Relaxed point defects in ZnSiAl2In4P8 (P2)

Each is one defect in a periodic cell, named by the atoms that it adds and removes. Nearby atoms may have rearranged, and its site needn't be the most stable one. Unless it was free, the lattice is the bulk crystal's, which may come from another functional.

Zn in place of one P atom (Al8In16P31Si4Zn5, charge -1), loosely relaxed in r2SCAN+rVV10:
64
Lattice="-11.3085 0 -0.0153 -5.6542 -11.2055 -0.0077 -5.6586 0 11.2627" pbc="T T T"
Si -8.517 -8.381 0.014
In -11.29 -5.582 -0.016
In -8.424 -2.762 0.026
In -2.873 -2.808 0.019
Zn -0.25 -0.14 0.006
P -9.838 -9.763 1.201
Zn -15.382 -9.737 1.174
P -12.878 -7.062 1.281
P -7.336 -7.002 1.345
P -6.798 -1.443 1.417
P -12.646 -1.449 1.501
P -4.242 -4.303 1.577
P -9.909 -4.196 1.564
In -5.806 -8.643 2.667
In -8.529 -0.107 2.718
In -11.349 -8.472 2.786
Al -14.132 -5.713 2.781
Al -8.518 -5.603 2.824
Al -5.616 -2.839 2.819
In -8.534 -11.204 2.887
Al -11.313 -2.815 2.861
P -12.742 -4.279 4.05
P -7.057 -4.234 4.064
P -15.395 -7.172 4.177
P -10.053 -1.434 4.247
P -9.736 -7.07 4.263
P -4.434 -1.419 4.256
P -12.779 -9.825 4.382
P -18.482 -9.759 4.479
Zn -11.311 -11.178 5.64
Si -14.121 -8.466 5.566
In -16.915 -5.645 5.55
In -11.307 -5.606 5.631
In -14.125 -2.782 5.626
In -8.448 -2.751 5.641
Zn -11.306 -0.008 5.618
Si -8.515 -8.411 5.66
P -15.46 -9.783 6.799
P -9.862 -9.75 6.867
P -12.925 -7.078 6.948
P -7.244 -7.027 6.959
P -12.562 -1.39 7.05
P -6.872 -1.369 7.08
P -15.563 -4.234 7.192
P -9.897 -4.201 7.173
In -16.918 -8.429 8.348
In -19.757 -11.176 8.446
In -11.299 -8.4 8.449
Al -14.122 -5.625 8.417
Al -8.454 -5.555 8.391
Al -11.299 -2.779 8.439
Al -16.932 -2.747 8.473
In -8.466 -0.002 8.466
P -12.706 -4.23 9.673
P -7.046 -4.187 9.698
P -9.669 -6.967 9.808
P -10.057 -1.381 9.846
P -15.366 -7.042 9.865
P -15.684 -1.317 9.917
P -18.337 -9.716 9.957
P -12.764 -9.706 10.086
Si -19.754 -8.384 11.107
Zn -16.973 -11.183 11.239
In -11.317 -5.647 11.247

Zn in place of one P atom (Al8In16P31Si4Zn5, charge -3), loosely relaxed in r2SCAN+rVV10:
64
Lattice="-11.3085 0 -0.0153 -5.6542 -11.2055 -0.0077 -5.6586 0 11.2627" pbc="T T T"
In -5.674 -5.678 -0.001
In -11.279 -5.553 -0.001
In -2.88 -2.834 0.023
In -8.447 -2.704 0.017
Zn -5.665 -0.003 -0.006
Zn -15.562 -9.849 0.972
P -9.861 -9.764 1.203
P -7.338 -7.057 1.343
P -12.835 -7.029 1.319
P -12.627 -1.445 1.402
P -6.843 -1.405 1.453
P -4.26 -4.329 1.596
P -9.888 -4.168 1.567
In -14.211 -11.091 2.684
In -16.916 -8.615 2.672
In -8.476 -11.198 2.828
In -11.332 -8.447 2.817
Al -14.089 -5.685 2.808
Al -8.508 -5.619 2.792
Al -11.31 -2.758 2.822
Al -5.626 -2.824 2.811
P -12.71 -4.23 4.054
P -7.057 -4.247 4.053
P -10.038 -1.375 4.192
P -4.412 -1.393 4.229
P -15.291 -7.112 4.268
P -9.715 -7.06 4.282
P -7.164 -9.722 4.449
P -12.746 -9.769 4.454
In -16.929 -5.673 5.548
Zn -16.986 -11.2 5.565
Si -14.079 -8.413 5.634
In -11.32 -5.614 5.643
In -14.129 -2.765 5.624
In -8.485 -2.743 5.591
Zn -11.3 -11.187 5.656
Si -8.513 -8.434 5.67
P -15.49 -9.756 6.764
P -9.85 -9.762 6.902
P -12.868 -7.076 7.049
P -7.254 -7.047 6.975
P -12.555 -1.378 7.048
P -6.906 -1.393 7.054
P -15.561 -4.274 7.151
P -9.894 -4.204 7.168
In -16.935 -8.453 8.387
Al -14.12 -5.618 8.445
Al -8.487 -5.591 8.407
Al -16.95 -2.82 8.397
Al -11.313 -2.796 8.435
In -8.528 -0.004 8.427
In -14.117 -0.002 8.5
In -11.274 -8.454 8.558
P -12.716 -4.218 9.703
P -7.063 -4.216 9.678
P -15.738 -1.437 9.803
P -10.074 -1.411 9.845
P -15.384 -7.037 9.874
P -9.651 -6.999 9.87
P -12.858 -9.776 10.047
P -18.367 -9.726 10.011
Si -19.788 -8.431 11.239
Si -14.193 -8.411 11.249
Zn -5.777 -0.086 11.22

Zn in place of one P atom (Al8In16P31Si4Zn5, charge +2, atomic moments summing to 0.5 μB), loosely relaxed in r2SCAN+rVV10:
64
Lattice="-11.3085 0 -0.0153 -5.6542 -11.2055 -0.0077 -5.6586 0 11.2627" pbc="T T T"
Si -8.457 -8.433 0.035
In -8.465 -2.792 0.008
Zn -15.584 -9.757 0.924
P -9.824 -9.77 1.205
P -12.902 -7.038 1.294
P -7.18 -7.12 1.383
P -6.953 -1.301 1.391
P -12.623 -1.481 1.489
P -9.866 -4.261 1.568
P -4.297 -4.222 1.571
In -11.3 -8.425 2.762
Al -8.445 -5.658 2.825
Al -14.166 -5.635 2.758
Al -11.303 -2.873 2.828
Al -5.698 -2.752 2.808
In -17.02 -8.565 2.941
In -2.877 -0.035 2.854
In -8.501 -0.131 2.996
P -12.747 -4.277 4.044
P -7.073 -4.207 4.051
P -15.361 -7.1 4.227
P -4.449 -1.399 4.231
P -9.708 -7.065 4.262
P -10.152 -1.442 4.278
P -12.783 -9.727 4.373
P -18.487 -9.849 4.498
Zn -11.329 -11.182 5.601
Si -14.125 -8.42 5.627
Si -8.499 -8.413 5.641
In -11.303 -5.601 5.617
In -5.647 -5.587 5.592
In -14.143 -2.778 5.599
In -8.467 -2.774 5.657
Zn -11.321 -0.003 5.709
P -15.452 -9.776 6.826
P -9.864 -9.754 6.817
P -12.903 -7.051 6.972
P -7.233 -7.046 6.958
P -6.885 -1.364 7.046
P -12.579 -1.425 7.06
P -15.548 -4.234 7.188
P -9.911 -4.212 7.183
In -19.778 -11.181 8.389
In -16.887 -8.399 8.37
In -11.292 -8.419 8.412
Al -14.119 -5.618 8.438
Al -8.442 -5.571 8.382
Al -5.644 -2.766 8.439
Al -11.301 -2.785 8.459
In -8.457 -0.026 8.47
P -12.704 -4.229 9.699
P -7.044 -4.202 9.685
P -9.687 -6.987 9.817
P -18.352 -9.74 9.945
P -15.313 -7.066 9.91
P -15.665 -1.353 9.857
P -10.067 -1.371 9.858
P -12.701 -9.73 10.092
Si -19.659 -8.308 11.036
Zn -5.961 -0.296 11.141
Zn -16.957 -11.158 11.236
In -16.928 -5.584 11.217
In -8.532 -2.815 11.25
In -11.306 -5.62 11.254

Zn in place of one P atom (Al8In16P31Si4Zn5, charge -2, atomic moments summing to 0.5 μB), loosely relaxed in r2SCAN+rVV10:
64
Lattice="-11.3085 0 -0.0153 -5.6542 -11.2055 -0.0077 -5.6586 0 11.2627" pbc="T T T"
Si -8.52 -8.398 0.006
In -5.665 -5.663 -0.006
In -11.286 -5.571 -0.008
In -2.874 -2.818 0.018
In -8.435 -2.735 0.016
Zn -0.147 -0.098 0.005
Zn -15.489 -9.803 1.059
P -9.848 -9.764 1.205
P -12.861 -7.045 1.298
P -7.334 -7.029 1.35
P -12.632 -1.444 1.444
P -6.823 -1.423 1.434
P -4.25 -4.312 1.585
P -9.9 -4.182 1.565
In -14.207 -11.204 2.692
In -17.007 -8.626 2.67
In -11.344 -8.462 2.8
Al -14.114 -5.697 2.795
Al -8.513 -5.61 2.808
Al -11.315 -2.786 2.84
Al -5.621 -2.828 2.814
In -8.499 -11.203 2.856
P -12.726 -4.255 4.052
P -7.057 -4.238 4.057
P -15.349 -7.133 4.229
P -10.051 -1.406 4.22
P -4.423 -1.402 4.241
P -9.725 -7.067 4.271
P -12.768 -9.801 4.415
P -7.168 -9.739 4.472
Zn -16.973 -11.204 5.589
Zn -11.306 -11.182 5.649
Si -14.103 -8.442 5.599
In -16.925 -5.652 5.554
In -11.312 -5.611 5.634
In -14.128 -2.772 5.624
In -8.469 -2.746 5.615
Si -8.514 -8.423 5.667
P -15.474 -9.771 6.786
P -9.857 -9.755 6.886
P -12.898 -7.077 6.992
P -7.25 -7.037 6.968
P -12.559 -1.382 7.047
P -6.89 -1.383 7.065
P -15.56 -4.254 7.172
P -9.897 -4.203 7.17
In -16.927 -8.442 8.369
Al -14.121 -5.624 8.429
Al -8.472 -5.574 8.399
Al -16.942 -2.787 8.431
Al -11.307 -2.786 8.436
In -19.766 -11.194 8.472
In -11.293 -8.427 8.498
In -8.489 -0.001 8.451
P -12.708 -4.228 9.686
P -7.055 -4.204 9.688
P -9.662 -6.985 9.837
P -10.064 -1.394 9.844
P -15.372 -7.042 9.872
P -15.715 -1.386 9.852
P -18.353 -9.72 9.986
P -12.804 -9.743 10.072
Zn -16.974 -11.195 11.245
Si -19.773 -8.407 11.177

Zn in place of one Si atom (Al8In16P32Si3Zn5, charge -2), relaxed in r2SCAN+rVV10:
64
Lattice="-11.3085 0 -0.0153 -5.6542 -11.2055 -0.0077 -5.6586 0 11.2627" pbc="T T T"
Zn -14.133 -8.433 -0.019
Si -8.484 -8.429 -0.01
In -11.313 -5.616 0.025
Zn -11.327 -0.002 0.037
P -15.554 -9.808 1.221
P -9.842 -9.762 1.193
P -7.251 -7.062 1.341
P -12.87 -7.013 1.388
P -12.586 -1.437 1.396
P -6.883 -1.369 1.404
P -9.876 -4.204 1.549
P -4.263 -4.265 1.566
In -14.177 -11.202 2.771
In -16.968 -8.508 2.783
In -11.32 -8.403 2.783
Al -14.097 -5.633 2.796
Al -8.478 -5.629 2.793
Al -11.306 -2.793 2.807
Al -5.656 -2.793 2.789
In -2.832 -0.022 2.809
P -7.055 -4.234 4.046
P -12.726 -4.21 4.061
P -15.367 -7.068 4.241
P -10.063 -1.394 4.203
P -4.43 -1.387 4.206
P -9.693 -7.063 4.271
P -18.451 -9.768 4.422
P -12.772 -9.759 4.391
Zn -16.961 -11.202 5.61
Zn -11.316 -11.179 5.616
Si -14.134 -8.428 5.595
Si -8.493 -8.435 5.648
In -16.971 -5.631 5.605
In -11.314 -5.605 5.612
In -14.149 -2.758 5.612
In -8.481 -2.759 5.605
P -15.475 -9.766 6.803
P -9.851 -9.767 6.847
P -12.922 -7.063 6.962
P -7.253 -7.073 6.99
P -12.56 -1.401 7.02
P -6.892 -1.394 7.033
P -15.567 -4.239 7.172
P -9.895 -4.218 7.158
In -16.969 -8.51 8.437
Al -14.149 -5.632 8.429
Al -8.53 -5.641 8.429
Al -11.313 -2.8 8.417
Al -5.661 -2.798 8.449
In -8.478 -0.026 8.445
In -11.304 -8.41 8.453
In -14.094 -0.006 8.457
P -7.054 -4.266 9.668
P -12.747 -4.206 9.669
P -9.75 -7.019 9.846
P -15.748 -1.368 9.819
P -10.041 -1.438 9.829
P -15.371 -7.065 9.889
P -18.374 -9.819 10.001
P -12.78 -9.767 10.047
In -11.316 -5.617 11.2
In -8.486 -2.836 11.248
In -14.141 -2.718 11.239
Zn -11.289 -0.006 11.2

Zn in place of one Si atom (Al8In16P32Si3Zn5, charge -1, atomic moments summing to 0.6 μB), relaxed in r2SCAN+rVV10:
64
Lattice="-11.3085 0 -0.0153 -5.6542 -11.2055 -0.0077 -5.6586 0 11.2627" pbc="T T T"
In -11.31 -5.615 0.015
Zn -11.335 0 0.042
P -15.539 -9.806 1.228
P -9.837 -9.767 1.196
P -7.252 -7.064 1.336
P -12.862 -7.03 1.375
P -12.583 -1.433 1.402
P -6.878 -1.371 1.402
P -4.263 -4.265 1.564
P -9.878 -4.21 1.554
In -16.987 -8.509 2.782
In -11.314 -8.411 2.787
Al -14.117 -5.647 2.788
Al -8.478 -5.63 2.798
Al -11.315 -2.798 2.809
Al -5.659 -2.793 2.792
In -8.516 -0.005 2.786
In -2.834 -0.027 2.814
P -7.054 -4.231 4.049
P -12.728 -4.224 4.058
P -15.372 -7.079 4.234
P -10.064 -1.398 4.208
P -4.428 -1.388 4.214
P -9.696 -7.061 4.272
P -18.451 -9.775 4.423
P -12.768 -9.762 4.392
Zn -16.961 -11.196 5.611
Zn -11.32 -11.176 5.621
Si -14.135 -8.431 5.592
Si -8.489 -8.429 5.642
In -16.97 -5.628 5.601
In -11.314 -5.606 5.615
In -14.155 -2.761 5.614
In -8.48 -2.759 5.61
P -15.471 -9.77 6.803
P -9.851 -9.758 6.845
P -12.925 -7.062 6.957
P -7.254 -7.067 6.987
P -12.551 -1.395 7.02
P -6.886 -1.392 7.035
P -15.567 -4.233 7.174
P -9.896 -4.212 7.159
In -19.769 -11.202 8.439
In -16.961 -8.492 8.423
In -11.317 -8.405 8.447
Al -14.149 -5.63 8.426
Al -8.529 -5.633 8.429
Al -11.319 -2.801 8.425
In -8.474 -0.025 8.444
Al -5.665 -2.793 8.456
P -7.055 -4.26 9.673
P -12.746 -4.21 9.671
P -9.75 -7.02 9.837
P -15.731 -1.361 9.83
P -10.036 -1.433 9.831
P -15.368 -7.062 9.885
P -18.349 -9.819 9.989
P -12.771 -9.767 10.048
Zn -19.813 -8.439 11.222
Si -14.147 -8.432 11.248
In -11.318 -5.619 11.202
In -14.136 -2.728 11.247
Zn -11.286 -0.002 11.209
In -8.484 -2.831 11.254

Zn in place of one In atom (Al8In15P32Si4Zn5, charge -1), relaxed in r2SCAN+rVV10:
64
Lattice="-11.3085 0 -0.0153 -5.6542 -11.2055 -0.0077 -5.6586 0 11.2627" pbc="T T T"
Zn -11.304 -11.186 -0.015
Si -8.446 -8.399 0.007
In -2.88 -2.816 0.013
Zn -11.304 -0.004 -0.015
P -15.496 -9.761 1.188
P -9.821 -9.748 1.194
P -12.912 -7.058 1.334
P -7.172 -6.979 1.253
P -12.568 -1.411 1.383
P -6.89 -1.389 1.405
P -4.343 -4.326 1.48
P -9.89 -4.234 1.549
In -11.312 -8.448 2.795
In -5.683 -8.412 2.768
Al -14.178 -5.609 2.757
Al -8.443 -5.647 2.76
Al -11.309 -2.793 2.789
Al -5.634 -2.827 2.772
In -8.482 -0.024 2.799
In -2.82 -0.025 2.813
P -12.732 -4.232 4.02
P -7.058 -4.233 4.049
P -15.366 -7.061 4.25
P -9.69 -7.059 4.246
P -10.073 -1.389 4.2
P -4.42 -1.399 4.194
P -18.422 -9.757 4.397
P -12.777 -9.766 4.411
Zn -16.963 -11.198 5.618
Zn -11.303 -11.2 5.618
Si -14.139 -8.424 5.617
Si -8.482 -8.431 5.625
In -16.96 -5.602 5.62
In -11.312 -5.603 5.595
In -14.135 -2.763 5.608
In -8.482 -2.772 5.615
P -15.489 -9.764 6.829
P -9.843 -9.756 6.838
P -12.9 -7.062 6.968
P -7.264 -7.06 6.989
P -12.546 -1.404 7.044
P -6.894 -1.395 7.04
P -15.536 -4.237 7.195
P -9.902 -4.238 7.179
In -16.965 -8.45 8.435
Al -16.96 -2.797 8.432
In -14.136 -0.028 8.439
In -11.287 -8.414 8.472
Al -8.519 -5.651 8.466
Al -14.091 -5.612 8.458
Al -11.33 -2.832 8.463
In -8.477 -0.03 8.455
P -7.074 -4.234 9.678
P -12.618 -4.33 9.754
P -15.707 -1.411 9.842
P -10.08 -1.392 9.833
P -15.352 -7.062 9.885
P -18.447 -9.753 10.041
P -12.774 -9.764 10.045
P -9.783 -6.986 9.976
Si -19.826 -8.399 11.228
In -16.965 -5.603 11.238
Zn -11.306 -5.625 11.249
In -14.079 -2.818 11.216

Al in place of one P atom (Al9In16P31Si4Zn4, charge -2), relaxed in r2SCAN+rVV10:
64
Lattice="-11.3085 0 -0.0153 -5.6542 -11.2055 -0.0077 -5.6586 0 11.2627" pbc="T T T"
Si -8.514 -8.421 -0.007
In -5.677 -5.659 0
In -11.281 -5.554 -0.014
In -2.875 -2.823 0.011
In -8.455 -2.715 0.011
Zn -5.655 -0.002 -0.002
Al -15.581 -9.877 1.057
P -9.853 -9.764 1.204
P -12.84 -7.021 1.323
P -7.316 -7.057 1.354
P -12.612 -1.438 1.385
P -6.843 -1.409 1.444
P -4.259 -4.308 1.586
P -9.889 -4.182 1.563
In -14.148 -11.154 2.762
In -16.942 -8.534 2.77
In -11.325 -8.45 2.814
Al -14.101 -5.662 2.804
Al -8.502 -5.619 2.795
Al -11.306 -2.76 2.808
Al -5.626 -2.82 2.813
In -2.815 -0.002 2.823
P -12.708 -4.221 4.045
P -7.058 -4.242 4.052
P -10.048 -1.386 4.206
P -4.406 -1.39 4.221
P -15.312 -7.077 4.275
P -9.714 -7.056 4.279
P -12.739 -9.767 4.458
P -7.167 -9.731 4.452
Zn -16.985 -11.198 5.575
Si -14.098 -8.417 5.63
In -16.947 -5.647 5.572
In -11.32 -5.604 5.63
In -14.127 -2.763 5.621
In -8.489 -2.757 5.599
Zn -11.289 -11.196 5.652
Si -8.513 -8.43 5.666
P -15.497 -9.756 6.773
P -9.848 -9.763 6.89
P -12.881 -7.068 7.02
P -7.255 -7.052 6.98
P -12.552 -1.379 7.045
P -6.907 -1.396 7.041
P -15.557 -4.267 7.153
P -9.9 -4.214 7.175
In -16.938 -8.453 8.398
Al -14.126 -5.622 8.439
Al -8.49 -5.602 8.413
Al -11.318 -2.798 8.435
Al -5.649 -2.825 8.402
In -8.529 -0.021 8.415
In -11.296 -8.457 8.518
In -14.119 -0.008 8.484
P -12.72 -4.224 9.698
P -7.067 -4.22 9.674
P -15.732 -1.449 9.781
P -10.078 -1.409 9.839
P -15.374 -7.043 9.882
P -9.674 -7.009 9.871
P -12.855 -9.782 10.028
P -18.373 -9.736 10.018
Si -19.756 -8.393 11.229
Zn -5.768 -0.104 11.168

Al in place of one P atom (Al9In16P31Si4Zn4, charge -1, atomic moments summing to 0.4 μB), relaxed in r2SCAN+rVV10:
64
Lattice="-11.3085 0 -0.0153 -5.6542 -11.2055 -0.0077 -5.6586 0 11.2627" pbc="T T T"
Zn -11.309 -11.195 -0.014
Si -8.508 -8.401 0.012
In -11.289 -5.579 -0.014
In -5.665 -5.642 -0.006
In -8.439 -2.753 0.014
In -2.87 -2.81 0.009
Al -15.539 -9.847 1.119
P -9.843 -9.763 1.203
P -12.872 -7.05 1.307
P -7.319 -7.021 1.356
P -12.622 -1.438 1.442
P -6.822 -1.431 1.425
P -4.246 -4.295 1.579
P -9.903 -4.195 1.561
In -8.496 -11.203 2.849
In -11.332 -8.461 2.801
In -5.732 -8.533 2.768
Al -14.122 -5.682 2.794
Al -8.511 -5.605 2.815
Al -11.309 -2.791 2.832
Al -5.619 -2.826 2.82
In -8.49 -0.056 2.767
P -12.726 -4.249 4.045
P -7.058 -4.233 4.06
P -15.362 -7.107 4.238
P -10.053 -1.415 4.23
P -4.416 -1.399 4.235
P -9.723 -7.062 4.272
P -12.762 -9.795 4.415
P -18.473 -9.746 4.46
Zn -16.964 -11.202 5.596
Zn -11.299 -11.188 5.642
Si -14.117 -8.442 5.597
In -16.94 -5.631 5.576
In -11.312 -5.601 5.627
In -14.125 -2.769 5.622
In -8.469 -2.758 5.628
Si -8.512 -8.419 5.662
P -15.477 -9.769 6.795
P -9.856 -9.754 6.872
P -12.906 -7.07 6.973
P -7.251 -7.041 6.974
P -12.551 -1.383 7.042
P -6.885 -1.383 7.058
P -15.554 -4.247 7.175
P -9.9 -4.211 7.178
In -19.763 -11.196 8.446
In -16.928 -8.438 8.379
Al -14.123 -5.625 8.426
Al -8.47 -5.58 8.406
Al -16.946 -2.792 8.425
Al -11.306 -2.785 8.436
In -8.49 -0.016 8.439
In -11.302 -8.423 8.467
P -12.708 -4.229 9.68
P -7.053 -4.207 9.689
P -9.679 -6.991 9.84
P -15.696 -1.395 9.834
P -10.066 -1.389 9.842
P -15.363 -7.046 9.878
P -18.359 -9.734 9.988
P -12.802 -9.736 10.053
Si -19.754 -8.387 11.157
Zn -5.851 -0.153 11.179

Al in place of one Zn atom (Al9In16P32Si4Zn3, charge +1), relaxed in r2SCAN+rVV10:
64
Lattice="-11.3085 0 -0.0153 -5.6542 -11.2055 -0.0077 -5.6586 0 11.2627" pbc="T T T"
Zn -11.306 -11.191 -0.012
Al -5.656 -11.197 -0.005
Si -8.477 -8.426 0.013
In -8.468 -2.78 0.005
P -15.493 -9.773 1.205
P -9.839 -9.762 1.197
P -12.914 -7.078 1.333
P -7.243 -7.06 1.35
P -12.555 -1.389 1.401
P -6.891 -1.386 1.402
P -9.902 -4.246 1.55
P -4.24 -4.229 1.556
In -11.315 -8.456 2.807
In -16.979 -8.441 2.821
Al -14.139 -5.636 2.785
Al -8.481 -5.635 2.808
Al -11.289 -2.806 2.809
Al -5.651 -2.793 2.802
In -8.465 -0.055 2.84
In -2.841 0 2.833
P -12.723 -4.232 4.031
P -7.059 -4.232 4.042
P -10.079 -1.393 4.216
P -4.413 -1.393 4.206
P -15.361 -7.06 4.258
P -9.71 -7.066 4.263
P -18.429 -9.77 4.417
P -12.779 -9.769 4.416
Zn -16.965 -11.198 5.628
Zn -11.303 -11.198 5.611
Si -14.14 -8.431 5.619
Si -8.484 -8.425 5.629
In -11.31 -5.597 5.61
In -5.656 -5.595 5.627
In -14.137 -2.769 5.609
In -8.481 -2.781 5.617
P -15.492 -9.767 6.827
P -9.841 -9.767 6.826
P -12.91 -7.059 6.966
P -7.248 -7.065 6.979
P -12.559 -1.396 7.037
P -6.891 -1.395 7.027
P -15.55 -4.232 7.189
P -9.905 -4.233 7.192
In -16.963 -8.455 8.428
In -11.298 -8.435 8.412
Al -14.137 -5.635 8.434
Al -8.484 -5.634 8.426
Al -11.313 -2.792 8.436
Al -5.676 -2.805 8.432
In -8.494 -0.055 8.418
In -14.12 -0.002 8.424
P -12.726 -4.225 9.677
P -7.063 -4.243 9.684
P -15.727 -1.384 9.828
P -10.08 -1.384 9.84
P -15.353 -7.078 9.894
P -9.716 -7.06 9.893
P -18.431 -9.766 10.04
P -12.777 -9.77 10.03
Si -19.797 -8.427 11.226
In -16.968 -5.622 11.241
In -11.315 -5.594 11.248
In -8.498 -2.78 11.228

Si in place of one Zn atom (Al8In16P32Si5Zn3, charge +2), relaxed in r2SCAN+rVV10:
64
Lattice="-11.3085 0 -0.0153 -5.6542 -11.2055 -0.0077 -5.6586 0 11.2627" pbc="T T T"
Zn -11.306 -11.191 -0.013
Si -5.661 -11.182 -0.004
Si -8.458 -8.442 0.045
In -8.472 -2.782 0.035
P -15.543 -9.824 1.182
P -9.838 -9.769 1.203
P -12.948 -7.112 1.33
P -7.226 -7.058 1.353
P -6.891 -1.379 1.404
P -12.508 -1.333 1.351
P -9.91 -4.264 1.544
P -4.223 -4.212 1.55
In -8.485 -11.179 2.83
In -11.318 -8.456 2.809
In -16.995 -8.44 2.838
Al -14.141 -5.638 2.78
Al -8.476 -5.637 2.812
Al -11.262 -2.802 2.801
Al -5.644 -2.79 2.798
In -8.473 -0.086 2.857
P -12.729 -4.214 4.011
P -7.051 -4.231 4.037
P -10.091 -1.399 4.238
P -4.394 -1.391 4.189
P -15.36 -7.063 4.257
P -9.713 -7.062 4.26
P -18.425 -9.771 4.434
P -12.789 -9.773 4.403
Zn -11.298 -11.198 5.586
Si -14.139 -8.435 5.619
Si -8.481 -8.413 5.628
In -11.312 -5.585 5.601
In -5.651 -5.584 5.635
In -14.14 -2.769 5.61
In -8.48 -2.798 5.617
Zn -16.976 -11.202 5.655
P -15.485 -9.77 6.835
P -9.845 -9.765 6.806
P -12.91 -7.058 6.966
P -7.244 -7.058 6.982
P -6.88 -1.4 7.008
P -12.582 -1.396 7.055
P -15.549 -4.213 7.209
P -9.912 -4.232 7.196
In -19.786 -11.179 8.412
In -16.959 -8.453 8.425
In -11.282 -8.43 8.392
Al -14.136 -5.632 8.438
Al -8.485 -5.633 8.424
Al -11.319 -2.789 8.44
Al -5.702 -2.795 8.444
In -8.487 -0.082 8.398
P -7.051 -4.259 9.694
P -12.742 -4.206 9.683
P -10.078 -1.375 9.836
P -15.32 -7.107 9.895
P -9.732 -7.053 9.888
P -15.772 -1.323 9.885
P -18.431 -9.77 10.035
P -12.726 -9.817 10.05
Si -19.819 -8.444 11.192
In -16.968 -5.669 11.243
In -11.315 -5.571 11.249
In -8.494 -2.78 11.198

Si in place of one In atom (Al8In15P32Si5Zn4, charge +1), relaxed in r2SCAN+rVV10:
64
Lattice="-11.3085 0 -0.0153 -5.6542 -11.2055 -0.0077 -5.6586 0 11.2627" pbc="T T T"
Zn -5.702 -11.174 0.031
Si -8.448 -8.456 0.02
Si -14.12 -8.441 -0.003
In -11.313 -5.601 -0.01
In -2.847 -2.732 0
Zn -5.604 -0.012 0.032
P -15.489 -9.774 1.19
P -9.721 -9.885 1.339
P -7.251 -7.045 1.35
P -12.876 -7.091 1.35
P -6.901 -1.394 1.395
P -12.695 -1.24 1.542
P -9.944 -4.192 1.567
P -4.223 -4.245 1.55
Si -8.477 -11.197 2.811
In -16.978 -8.474 2.771
In -11.294 -8.481 2.833
Al -14.136 -5.661 2.792
Al -8.481 -5.582 2.8
Al -11.357 -2.755 2.842
Al -5.603 -2.755 2.763
In -8.479 -0.031 2.812
P -12.741 -4.241 4.048
P -7.02 -4.186 4.032
P -4.271 -1.233 4.063
P -15.386 -7.088 4.248
P -10.069 -1.39 4.214
P -7.234 -9.89 4.282
P -9.704 -7.046 4.257
P -12.784 -9.776 4.42
Zn -11.258 -11.173 5.587
Si -8.517 -8.462 5.596
Si -14.155 -8.439 5.616
In -11.32 -5.603 5.626
In -5.659 -5.601 5.612
In -8.475 -2.774 5.614
In -14.121 -2.737 5.603
Zn -11.358 -0.014 5.592
P -15.534 -9.777 6.79
P -9.83 -9.774 6.857
P -7.243 -7.098 6.942
P -12.919 -7.075 6.969
P -6.854 -1.392 6.988
P -12.571 -1.38 7.062
P -15.559 -4.223 7.17
P -9.893 -4.241 7.187
In -16.969 -8.471 8.431
In -11.31 -8.446 8.44
Al -14.143 -5.647 8.435
Al -8.477 -5.648 8.427
Al -11.31 -2.802 8.434
Al -5.66 -2.789 8.443
In -8.473 -0.03 8.382
In -14.144 -0.032 8.507
P -12.728 -4.236 9.677
P -7.069 -4.22 9.695
P -10.061 -1.374 9.811
P -15.376 -7.095 9.928
P -9.691 -7.077 9.902
P -15.775 -1.392 9.882
P -12.786 -9.775 10.028
P -18.393 -9.778 10.082
In -11.302 -5.605 11.235
In -14.149 -2.775 11.25

In in place of one P atom (Al8In17P31Si4Zn4, charge -2), loosely relaxed in r2SCAN+rVV10:
64
Lattice="-11.3085 0 -0.0153 -5.6542 -11.2055 -0.0077 -5.6586 0 11.2627" pbc="T T T"
Zn -11.308 -11.197 -0.012
Si -8.528 -8.416 -0.009
In -5.681 -5.665 -0.001
In -2.895 -2.842 0.01
In -8.448 -2.703 0.014
In -15.593 -9.926 1.018
P -9.853 -9.763 1.205
P -12.812 -7.001 1.318
P -7.334 -7.045 1.348
P -12.643 -1.462 1.394
P -6.815 -1.418 1.443
P -4.262 -4.329 1.59
P -9.881 -4.161 1.564
In -8.477 -11.204 2.82
In -16.996 -8.498 2.814
In -11.317 -8.444 2.811
Al -14.09 -5.666 2.802
Al -8.508 -5.608 2.797
Al -11.308 -2.76 2.812
Al -5.613 -2.831 2.817
In -8.431 -0.002 2.841
P -12.708 -4.221 4.049
P -7.057 -4.241 4.053
P -10.05 -1.403 4.225
P -4.406 -1.392 4.226
P -15.293 -7.077 4.279
P -9.713 -7.051 4.283
P -12.707 -9.754 4.477
P -7.189 -9.736 4.475
Zn -16.989 -11.201 5.574
Si -14.087 -8.415 5.633
In -16.94 -5.651 5.562
In -11.32 -5.603 5.633
In -14.126 -2.762 5.624
In -8.489 -2.771 5.61
Zn -11.274 -11.198 5.668
Si -8.524 -8.425 5.682
P -15.497 -9.754 6.755
P -9.85 -9.756 6.911
P -12.875 -7.066 7.029
P -7.253 -7.044 6.977
P -12.555 -1.377 7.049
P -6.908 -1.396 7.039
P -15.556 -4.274 7.146
P -9.905 -4.213 7.179
In -16.924 -8.445 8.38
Al -14.121 -5.618 8.439
Al -8.484 -5.59 8.405
Al -11.32 -2.794 8.438
Al -5.649 -2.833 8.387
In -8.545 -0.024 8.399
In -19.767 -11.202 8.483
In -11.294 -8.453 8.534
P -12.72 -4.219 9.702
P -7.065 -4.215 9.673
P -15.729 -1.462 9.763
P -10.081 -1.406 9.842
P -15.375 -7.036 9.877
P -9.667 -6.99 9.858
P -12.885 -9.774 10.008
P -18.351 -9.72 10.002
Zn -5.882 -0.192 11.087
Si -19.712 -8.347 11.191
In -16.921 -5.532 11.245
